Relaxed point defects in Hf11N12 (P-1)

Each is one defect in a periodic cell, named by the atoms that it adds and removes. Nearby atoms may have rearranged, and its site needn't be the most stable one. Unless it was free, the lattice is the bulk crystal's, which may come from another functional.

One interstitial Se atom (Hf44N48Se), relaxed in r2SCAN with the lattice free:
93
Lattice="1.6019 -7.9576 6.8047 -8.006 -1.5808 6.8125 -0.0096 -3.2253 -13.6302" pbc="T T T"
N -0.008 -3.216 -11.331
N -1.618 -4.839 -9.112
Hf 0.009 -6.388 -9.042
Hf -0.011 -3.266 -9.046
N 0.215 -9.386 -6.751
Hf -1.615 -8.144 -6.816
N -3.122 -6.459 -6.829
N -0.098 -6.45 -6.849
Hf -7.995 -4.81 -6.808
Hf -1.619 -4.813 -6.82
N -3.147 -3.156 -6.788
N -0.124 -3.177 -6.82
Hf -3.193 -9.622 -4.6
Hf -0.013 -9.599 -4.592
N -1.607 -7.976 -4.576
Hf -6.405 -6.355 -4.645
Hf -3.238 -6.346 -4.605
Hf 0.023 -6.347 -4.648
Hf 0 -3.252 -4.592
Hf -3.227 -3.196 -4.614
N -4.82 -7.973 -4.534
N -1.616 -4.789 -4.528
N -4.812 -4.779 -4.447
N -1.605 -11.162 -4.347
N -6.42 -6.397 -2.385
N -0.001 -6.391 -2.399
N -6.43 -9.586 -2.289
N -3.226 -9.575 -2.312
N -0.003 -9.581 -2.303
Hf -1.601 -7.969 -2.28
N -3.202 -6.374 -2.334
N -6.414 -3.201 -2.296
N -3.217 -3.205 -2.29
N -0.008 -3.196 -2.293
Hf -4.797 -11.2 -2.225
Hf -1.639 -11.221 -2.174
Hf -4.822 -7.932 -2.24
Hf -4.84 -4.83 -2.192
Hf -1.575 -4.82 -2.229
Hf -1.684 -1.516 -2.16
Hf 0.001 -9.46 -0.066
N -1.694 -8.06 -0.14
Hf -3.23 -6.355 -0.067
N -4.878 -11.108 -0.005
Hf -3.215 -9.703 -0.043
Hf -6.393 -9.393 -0.022
N -4.707 -8.013 -0.028
N -4.72 -4.736 0.016
N -1.704 -4.729 -0.01
Hf -6.435 -3.4 0.002
Hf 0.013 -3.376 -0.011
Hf -3.206 -3.018 0.004
N -1.351 -1.79 0.063
Hf -1.518 -7.831 1.984
Hf -4.788 -11.193 2.189
N -3.233 -9.59 2.217
N 0.016 -9.583 2.226
Hf -4.797 -7.945 2.189
N -3.212 -6.35 2.249
Hf -4.825 -4.81 2.216
Hf -1.589 -4.805 2.203
Hf -4.788 -1.55 2.178
Hf -1.635 -1.558 2.211
N -6.394 -9.555 2.27
N -6.419 -3.202 2.28
N -3.211 -3.198 2.28
N 0.007 -3.188 2.281
N -6.398 -6.372 2.367
N 0.027 -6.338 2.355
N -1.646 -8.049 3.934
N -4.83 -1.612 4.436
N -4.812 -7.98 4.501
N -4.797 -4.79 4.526
N -1.604 -4.776 4.518
Hf -6.43 -9.533 4.591
Hf -3.149 -9.486 4.64
Hf -6.4 -6.418 4.622
Hf -6.422 -3.162 4.589
Hf -3.237 -3.147 4.589
Hf -3.13 -6.478 4.655
Hf -0.08 -6.484 4.665
Se -1.615 -7.997 6.302
N -3.476 -9.777 6.837
N -6.356 -9.62 6.794
Hf -4.83 -7.971 6.814
N -6.329 -6.332 6.833
Hf -4.824 -4.598 6.803
N -6.481 -3.216 6.791
N -3.429 -6.174 6.884
Hf -6.43 -9.54 8.995
Hf -6.416 -6.391 9.036
N -4.81 -7.957 9.101
N -6.406 -9.549 11.315
